Relaxed structures: amorphous Ge15Se80Te5

A learned potential made each cell by melting and quenching, and DFT then relaxed it at 0 K.

A cell of the glass, with its volume free (Ge15Se80Te5), relaxed in r2SCAN+rVV10:
100
Lattice="14.6387 0 0 0 14.6387 0 0 0 14.6387" pbc="T T T"
Se 2.284 3.211 0.125
Se 11.128 2.344 0.173
Se 3.647 5.05 0.617
Se 2.227 12.822 0.595
Te 11.204 4.848 0.684
Se 3.592 10.939 0.657
Ge 5.751 2.396 0.823
Se 7.596 7.971 0.758
Se 3.559 1.458 1.109
Se 12.446 7.852 1.219
Ge 9.172 1.57 1.3
Ge 0.069 12.386 1.537
Ge 12.611 10.158 1.906
Se 14.012 0.021 1.984
Se 5.881 7.073 2.114
Se 9.401 14.012 2.21
Se 14.073 3.588 2.335
Se 10.301 10.716 2.288
Se 5.714 13.156 2.535
Se 4.785 10.9 2.669
Se 8.534 3.213 2.9
Se 2.193 7.396 2.905
Se 6.284 2.556 3.119
Se 12.043 4.61 3.087
Se 9.642 6.828 3.273
Se 14.444 10.816 3.323
Se 3.605 5.856 4.003
Ge 9.735 9.137 3.956
Te 14.627 6.99 4.102
Se 3.064 14.057 4.194
Se 0.446 3.246 4.404
Ge 6.536 7.615 4.36
Se 10.235 14.578 4.367
Se 6.726 13.387 4.612
Se 7.539 9.765 4.672
Se 12.116 13.255 4.67
Se 8.255 6.108 5.024
Se 13.703 1.587 5.358
Se 11.532 9.115 5.515
Se 4.605 7.126 5.7
Ge 4.626 13.103 5.71
Se 1.364 13.901 5.844
Se 4.166 10.784 5.953
Se 11.781 2.754 6.051
Ge 11.59 11.421 6.172
Se 3.1 2.826 6.312
Te 0.356 8.434 6.391
Ge 2.564 0.71 7.293
Se 9.496 11.468 7.274
Se 13.616 11.414 7.444
Se 8.325 1.878 7.835
Se 4.588 14.189 7.833
Se 1.601 6.828 7.913
Se 13.716 13.691 8.062
Se 0.077 4.981 8.198
Ge 1.971 3.559 8.278
Se 4.708 10.805 8.326
Se 12.146 2.609 8.425
Se 9.485 5.529 8.406
Se 9.612 13.39 8.595
Se 6.432 7.388 8.726
Se 6.451 2.91 8.82
Ge 9.911 3.241 8.965
Se 4.366 8.62 8.963
Se 1.391 1.467 9.233
Se 3.541 4.753 9.652
Se 11.689 8.135 10.073
Se 2.14 11.833 10.122
Se 1.296 9.68 10.422
Ge 13.596 13.445 10.444
Ge 10.259 6.281 10.517
Ge 10.213 12.314 10.628
Te 6.473 6.139 10.903
Se 12.384 11.491 10.985
Se 6.429 2.336 11.085
Se 8.905 10.395 11.12
Se 4.393 1.083 11.247
Se 5.688 12.233 11.202
Se 12.476 0.733 11.329
Se 9.731 3.062 11.334
Se 1.007 13.251 11.633
Se 2.519 4.085 11.65
Se 11.515 4.59 11.653
Se 0.543 5.469 11.801
Se 2.72 8.566 12.008
Se 8.559 6.989 12.059
Se 12.841 7.882 12.082
Se 9.304 13.879 12.208
Ge 7.754 12.067 12.368
Se 4.701 13.855 12.594
Se 12.374 14.381 13.443
Te 11.07 8.668 13.858
Se 0.489 6.192 13.964
Se 1.676 8.374 14.031
Se 6.419 9.402 13.961
Se 5.581 4.351 14.137
Se 14.452 0.568 14.4
Se 7.411 1.106 14.364
Se 13.173 11.409 14.625
Se 7.249 11.531 14.61

A cell of the glass, with its volume free (Ge15Se80Te5), relaxed in r2SCAN+rVV10:
100
Lattice="14.617 0 0 0 14.617 0 0 0 14.617" pbc="T T T"
Se 8.188 11.945 0.149
Se 4.601 7.715 0.224
Te 9.481 9.707 0.32
Se 13.928 13.37 0.417
Se 13.49 9.541 0.604
Se 6.608 4.526 0.792
Te 12.09 11.636 0.927
Ge 4.768 3.024 1.007
Se 4.105 13.513 1.115
Se 10.715 6.556 1.231
Se 2.419 7.702 1.292
Ge 3.032 11.468 1.818
Se 1.701 0.962 1.996
Se 3.035 4.285 2.015
Se 12.806 6.212 2.261
Ge 0.297 13.701 2.523
Se 5.758 1.504 2.565
Se 4.638 9.958 2.784
Se 12.783 1.491 2.874
Se 0.191 2.643 2.855
Ge 7.083 3.457 2.859
Se 9.03 6.491 2.894
Se 7.831 8.548 2.924
Te 13.671 8.499 2.937
Se 9.667 14.144 3.073
Se 9.409 3.175 3.157
Se 1.361 11.793 3.467
Ge 3.939 4.619 4.181
Se 13.415 14.303 4.264
Ge 9.489 1.304 4.642
Se 6.291 4.917 4.555
Se 2.716 6.602 4.642
Se 5.435 13.056 4.566
Se 9.632 12.453 4.696
Se 4.533 10.932 4.934
Se 8.191 9.435 5.063
Se 13.894 4.454 5.423
Se 3.238 2.815 5.542
Ge 7.538 13.067 5.684
Se 7.517 0.844 5.899
Se 11.289 1.902 6.099
Se 13.017 6.493 6.242
Se 6.63 8.19 6.305
Se 13.39 10.815 6.351
Se 9.231 5.309 6.658
Se 1.914 13.325 6.783
Se 0.803 9.728 6.874
Se 2.533 6.417 6.981
Se 11.727 9.352 7.127
Ge 2.192 4.069 7.247
Se 14.534 3.386 7.42
Se 11.323 5.677 7.643
Se 7.19 11.731 7.652
Se 7.991 7.016 7.807
Se 11.651 13.335 7.886
Se 6.688 3.061 8.002
Se 10.632 0.792 8.06
Ge 1.462 11.548 8.291
Se 2.378 0.347 8.401
Se 5.356 4.766 8.697
Se 4.64 14.605 9.026
Se 13.546 14.064 9.182
Se 3.284 3.691 9.339
Se 7.625 13.321 9.352
Se 11.751 9.437 9.496
Se 3.357 10.866 9.554
Se 14.431 12.098 9.95
Te 8.23 2.286 10.026
Se 1.619 6.348 10.302
Se 9.634 6.312 10.448
Se 12.769 7.553 10.413
Se 7.027 9.208 10.599
Se 9.021 11.84 10.649
Ge 3.927 12.959 10.574
Te 5.208 7.442 10.933
Se 0.366 8.208 10.993
Se 0.741 2.665 11.077
Se 11.655 3.053 11.459
Ge 8.802 8.144 11.766
Se 7.162 3.566 11.901
Se 2.276 13.932 12.002
Ge 1.519 4.683 12.091
Se 5.443 12.228 12.252
Se 13.522 2.049 12.444
Ge 8.907 5.127 12.355
Se 11.11 13.853 12.5
Se 10.497 9.639 12.587
Se 3.856 4.47 12.683
Se 4.072 8.759 12.783
Ge 8.945 12.98 12.772
Se 7.403 0.111 13.271
Se 10.924 4.328 13.377
Se 3.903 2.271 13.545
Ge 3.52 12.688 13.582
Se 8.042 6.912 13.668
Se 9.077 1.759 13.805
Se 0.113 5.143 13.93
Se 0.97 7.352 14.148
Se 2.208 10.844 14.311
Se 10.962 0.521 14.482

A cell of the glass, with its volume free (Ge15Se80Te5), relaxed in r2SCAN+rVV10:
100
Lattice="14.5701 0 0 0 14.5701 0 0 0 14.5701" pbc="T T T"
Se 0.519 10.19 0.251
Se 0.267 5.011 0.82
Se 5.33 4.888 0.867
Se 4.497 9.897 1.037
Se 11.764 8.078 1.069
Se 0.162 13.812 1.14
Se 6.159 2.724 1.175
Se 3.793 7.638 1.245
Se 12.92 2.582 1.339
Ge 11.075 11.877 1.739
Se 10.698 14.23 1.837
Te 7.262 6.29 1.878
Ge 13.601 9.402 1.925
Se 9.082 10.622 2.096
Ge 12.954 0.365 2.237
Se 7.091 13.87 2.219
Se 4.781 13.639 2.543
Ge 14.082 5.89 2.91
Se 2.123 1.601 2.993
Se 11.655 5.602 3.047
Te 10.216 8.478 3.063
Se 12.782 11.228 3.236
Se 0.211 8.074 3.502
Se 4.287 1.141 3.726
Se 1.823 12.382 3.675
Se 7.915 2.518 4.421
Ge 7.665 13.091 4.41
Se 11.483 3.72 4.47
Se 6.918 4.632 4.453
Ge 1.172 14.548 4.495
Se 13.385 0.389 4.589
Se 0.532 4.576 4.617
Se 5.477 7.644 4.776
Se 7.425 10.733 4.793
Se 9.913 13.765 4.883
Se 3.652 6.253 5.188
Se 3.349 11.62 5.331
Te 4.771 4.054 5.93
Ge 13.116 4.667 5.906
Se 2.424 9.571 5.941
Se 6.175 14.114 5.957
Se 8.832 8.004 6.402
Se 2.309 0.615 6.512
Se 8.89 2.404 6.583
Se 12.492 6.863 6.569
Se 8.821 5.68 6.843
Ge 6.482 8.383 6.871
Se 6.235 10.764 6.917
Se 13 12.153 7.074
Se 9.675 13.326 7.199
Ge 7.902 0.345 7.365
Se 2.227 4.063 7.593
Se 13.539 9.927 7.577
Se 13.273 3.637 8.033
Se 1.91 6.386 7.966
Se 1.287 9.794 7.989
Se 1.733 13.781 8.267
Ge 12.083 5.649 8.578
Se 5.903 6.986 8.691
Se 10.931 1.17 8.988
Se 9.755 5.367 9.001
Se 6.601 3.007 9.142
Se 14.535 0.348 9.32
Ge 13.058 13.034 9.293
Se 6.844 0.631 9.484
Se 2.798 2.887 9.586
Se 9.491 10.818 9.594
Se 9.42 8.521 9.881
Se 7.325 11.776 9.884
Se 4.276 8.036 10.103
Se 10.992 13.756 10.247
Te 0.891 6.238 10.41
Se 4.824 3.605 10.518
Se 12.887 6.642 10.577
Se 13.977 11.344 10.709
Se 11.648 2.601 10.753
Se 1.41 8.511 11.133
Se 7.739 5.242 11.7
Se 10.425 8.241 12.024
Te 7.357 13.124 12.053
Se 5.536 8.01 12.172
Se 3.407 11.302 12.195
Se 0.14 13.015 12.226
Se 10.106 1.761 12.319
Se 4.005 0.298 12.853
Se 0.792 2.714 12.879
Ge 8.81 3.595 13.044
Ge 8.984 6.691 13.121
Ge 5.168 10.111 13.286
Se 13.295 1.911 13.671
Se 7.124 2.029 13.708
Se 7.225 11.259 13.732
Se 2.708 7.274 13.784
Se 2.752 1.919 13.964
Se 11.588 11.55 14.011
Se 3.458 12.842 13.992
Se 0.362 6.99 14.184
Ge 13.865 12.136 14.24
Se 10.226 5.023 14.297
Se 7.605 7.965 14.562

A cell of the glass, with its volume free (Ge15Se80Te5), relaxed in r2SCAN+rVV10:
100
Lattice="14.5716 0 0 0 14.5716 0 0 0 14.5716" pbc="T T T"
Se 0.329 1.688 0.171
Se 6.646 9.139 0.159
Se 7.304 2.798 0.412
Se 5.754 12.844 0.611
Se 4.388 9.234 0.803
Se 9.494 11.649 0.891
Se 10.431 9.448 1.065
Ge 7.23 11.114 1.369
Se 8.445 6.117 1.646
Se 11.262 1.139 1.874
Se 14.223 5.791 1.891
Se 12.183 6.924 2.125
Se 4.894 4.587 2.314
Te 10.541 4.903 2.312
Se 9.047 0.562 2.391
Se 5.919 14.302 2.452
Se 3.241 6.246 2.591
Se 4.37 8.271 2.937
Se 0.023 9.48 3.063
Se 9.636 8.739 3.176
Se 2.658 12.481 3.185
Se 13.413 13.101 3.178
Te 2.934 1.563 3.585
Se 0.821 2.943 3.624
Se 6.74 10.675 3.649
Ge 0.561 11.639 3.986
Se 9.371 13.424 4.035
Se 4.676 3.281 4.269
Ge 5.955 12.789 4.335
Se 10.82 10.175 4.636
Se 7.254 5.513 5.091
Se 0.323 6.166 5.203
Ge 14.19 8.445 5.157
Se 12.114 1.764 5.283
Se 8.834 3.815 5.285
Se 3.776 12.502 5.332
Ge 13.079 14.166 5.295
Se 7.731 13.864 5.641
Ge 14.437 2.276 5.697
Se 4.039 7.178 6.029
Se 11.971 8.711 6.023
Se 8.327 7.362 6.098
Se 0.644 0.108 6.242
Se 0.524 11.534 6.39
Se 1.259 9.336 6.61
Se 11.614 5.052 6.748
Se 11.869 12.64 6.701
Se 5.228 9.102 6.877
Se 8.424 2.34 7.093
Ge 13.913 5.462 7.241
Se 4.324 1.019 7.443
Se 0.45 3.416 7.693
Se 3.556 5.955 7.896
Se 7.006 7.98 7.928
Se 10.548 14.148 7.91
Se 5.477 12.049 8
Se 5.499 4.622 8.306
Se 6.125 14.289 8.302
Te 9.739 10.502 8.753
Ge 10.805 4.822 8.97
Se 14.165 7.105 8.969
Se 12.105 0.894 9.085
Se 4.362 2.721 9.071
Se 8.774 3.539 9.079
Se 12.219 10.643 9.259
Se 2.817 9.81 9.545
Se 9.815 6.893 9.703
Se 0.687 13.463 9.796
Ge 4.652 11.204 10.127
Se 8.871 12.32 10.274
Se 12.345 3.9 10.57
Se 1.675 4.635 10.573
Ge 14.045 5.554 10.772
Se 6.267 9.679 10.977
Te 13.017 14.172 11.048
Se 1.556 2.389 11.143
Se 12.35 9.269 11.162
Se 1.622 9.949 11.584
Ge 1.711 12.331 11.592
Se 4.037 12.955 11.578
Se 7.001 0.714 11.699
Se 5.477 4.247 11.873
Se 10.273 6.771 12.004
Se 7.805 11.087 12.039
Se 9.629 4.605 12.666
Se 13.906 6.888 12.746
Se 10.591 0.89 12.786
Te 12.055 10.824 13.127
Ge 5.875 2.273 13.177
Se 8.47 14.308 13.18
Ge 2.151 2.551 13.468
Se 5.81 5.951 13.467
Se 13.382 3.119 13.678
Se 0.712 12.984 13.676
Se 3.957 1.157 14.095
Se 2.336 4.789 14.188
Ge 7.862 4.995 14.202
Ge 14.552 5.144 14.207
Se 14.358 10.883 14.233
Se 11.691 14.398 14.538

A cell of the glass, with its volume free (Ge15Se80Te5), relaxed in r2SCAN+rVV10:
100
Lattice="14.5607 0 0 0 14.5607 0 0 0 14.5607" pbc="T T T"
Se 6.396 5.925 0.551
Ge 7.764 3.984 0.877
Te 9.726 12.896 0.857
Ge 1.899 2.34 0.965
Se 10.68 5.844 1.203
Se 7.273 10.28 1.227
Se 6.524 2.035 1.451
Se 3.22 4.219 1.498
Se 0.602 11.104 1.582
Se 2.993 0.328 1.659
Se 11.448 9.515 1.812
Te 12.548 11.798 1.815
Se 14.312 2.545 1.962
Se 2.496 7.835 2.073
Se 3.919 11.436 2.169
Se 9.574 4.158 2.403
Se 8.149 8.426 2.415
Se 6.214 11.831 2.607
Se 6.383 6.905 2.666
Se 14.093 5.579 2.788
Ge 1.898 5.664 2.88
Se 11.654 0.688 3.522
Se 8.163 -0.001 3.961
Se 13.994 7.709 3.957
Ge 0.343 1.729 4.146
Ge 11.075 9.468 4.18
Se 13.667 14.261 4.264
Se 2.625 1.21 4.383
Se 6.491 3.736 4.416
Ge 3.505 10.954 4.452
Se 1.149 10.732 4.809
Se 11.858 7.324 4.917
Se 2.898 5.72 5.032
Se 8.828 9.848 5.034
Se 10.149 14.146 5.084
Se 4.736 9.072 5.151
Se 12.418 11.178 5.16
Te 6.511 1.374 5.371
Se 4.211 12.876 5.722
Se 14.215 3.309 5.763
Se 8.973 6.201 6.11
Se 6.83 5.272 6.173
Ge 1.815 4.064 6.355
Se 3.268 2.168 6.617
Te 1.272 8.991 6.669
Se 10.298 2.797 6.943
Se 9.372 11.226 6.945
Se 5.862 12.042 7.195
Se 11.608 10.541 7.282
Ge 4.8 9.906 7.382
Ge 10.059 4.982 7.855
Se 11.768 14.007 7.914
Se 0.807 0.063 8.082
Se 6.222 8.184 8.204
Se 12.132 6.057 8.326
Se 2.649 10.308 8.349
Se 1.415 5.112 8.453
Se 3.486 6.374 8.508
Ge 11.486 1.677 8.688
Te 5.053 3.035 8.783
Se 5.448 0.5 8.872
Se 13.549 2.782 9.204
Se 9.799 8.56 9.293
Ge 13.644 13.495 9.294
Se 13.97 11.182 9.528
Se 8.67 4.843 9.816
Se 1.884 1.117 9.878
Ge 7.581 9.137 9.899
Se 7.381 11.489 10.059
Se 12.526 4.641 10.202
Se 3.731 14.405 10.423
Se 10.048 1.649 10.645
Se 3.57 6.819 10.792
Ge 9.304 6.876 10.881
Se 9.678 13.922 10.865
Se 4.234 3.276 11.214
Se 5.502 11.75 11.47
Se 13.568 14.519 11.481
Se 5.246 5.358 11.583
Se 0.474 11.634 11.784
Se 7.412 7.923 11.944
Se 1.919 9.886 12.161
Se 11.176 6.802 12.321
Ge 11.584 13.498 12.256
Se 1.169 4.209 12.402
Se 11.733 11.153 12.647
Se 7.095 0.326 12.817
Se 1.621 2.001 13.173
Se 8.579 3.758 13.193
Se 12.343 3.245 13.263
Se 0.529 8.229 13.254
Se 9.521 11.299 13.379
Se 6.382 12.702 13.416
Ge 10.643 4.856 13.6
Se 5.579 1.775 13.855
Se 14.039 4.81 13.892
Se 2.634 13.65 14.198
Se 11.199 0.122 14.31
Se 2.15 7.055 14.369
Se 0.475 12.849 14.514

A cell of the glass, with its volume free (Ge15Se80Te5), relaxed in r2SCAN+rVV10:
100
Lattice="14.4891 0 0 0 14.4891 0 0 0 14.4891" pbc="T T T"
Se 3.489 12.587 0.342
Se 0.142 7.974 0.565
Se 9.069 8.808 0.66
Se 13.808 1.231 0.936
Se 0.395 4.178 0.915
Ge 5.394 1.181 0.978
Ge 11.663 2.251 1.117
Te 9.476 11.282 1.312
Se 12.448 8.202 1.41
Se 3.13 1.853 1.612
Se 1.259 6.229 1.681
Se 9.997 0.86 2.091
Se 6.551 13.913 2.067
Se 5.782 9.273 2.638
Se 11.925 4.067 2.654
Ge 7.965 8.297 2.694
Se 8.228 5.915 2.766
Se 1.727 10.902 2.8
Te 4.351 12.813 2.777
Se 12.345 11.629 3.207
Se 12.354 9.281 3.494
Se 1.709 8.733 3.727
Se 2.782 2.783 3.763
Se 6.303 3.244 3.906
Se 4.252 4.532 3.925
Se 0.592 14.363 3.918
Se 11.232 0.491 4.079
Ge 0.031 12.014 4.109
Ge 11.443 2.835 4.635
Se 8.78 9.462 4.598
Se 14.337 4.999 4.685
Ge 6.48 10.056 4.779
Se 5.847 1.274 5.027
Ge 8.983 5.546 4.992
Se 6.637 12.437 5.236
Se 9.248 3.22 5.418
Se 10.933 6.682 5.652
Ge 1.618 9.426 5.986
Se 0.869 0.46 6.144
Se 13.233 3.357 6.127
Se 1.484 5.856 6.073
Se 7.182 6.188 6.355
Se 0.237 11.33 6.365
Se 5.295 8.902 6.521
Se 2.985 13.947 6.609
Se 3.585 10.512 6.737
Se 12.177 13.716 6.972
Se 11.1 10.248 7.146
Se 10.165 12.39 7.154
Se 6.047 1.707 7.341
Se 0.624 7.709 7.287
Se 6.13 12.494 7.551
Se 2.283 2.96 7.919
Ge 3.82 1.152 8.047
Se 10.753 6.052 7.969
Se 11.4 1.115 8.137
Ge 8.385 5.93 8.386
Se 7.256 10.626 8.432
Se 4.689 5.783 8.565
Se 12.44 10.241 9.037
Se 7.493 4.003 9.514
Se 3.094 12.378 9.64
Ge 3.251 4.23 9.695
Se 13.413 3.37 9.87
Se 7.78 7.688 9.876
Se 0.096 14.037 9.927
Se 8.649 0.556 10.028
Ge 12.797 1.077 10.121
Se 3.97 0.15 10.217
Se 4.197 9.006 10.225
Se 8.573 11.57 10.184
Se 9.313 2.758 10.383
Se 1.601 5.868 10.358
Ge 5.517 7.055 10.418
Se 11.03 9.402 10.749
Se 10.862 5.628 10.995
Se 4.356 2.978 11.268
Se 6.997 0.238 11.698
Te 12.423 7.491 11.695
Se 2.262 11.684 11.721
Se 1.012 0.719 11.803
Te 0.091 4.545 11.891
Se 7.685 10.255 11.929
Se 11.68 0.452 12.18
Ge 4.064 10.195 12.278
Se 5.26 5.845 12.473
Se 9.069 5.887 12.571
Se 12.398 11.24 13
Se 5.992 11.401 13.044
Ge 13.747 0.075 13.324
Se 11.149 3.284 13.545
Se 8.165 0.88 13.638
Se 10.298 12.162 13.601
Se 4.136 0.094 13.687
Te 2.113 3.325 13.667
Se 5.576 7.712 13.904
Se 3.451 8.726 14.064
Se 14.034 12.373 14.224
Se 6.896 2.701 14.396
Se 10.333 5.369 14.447
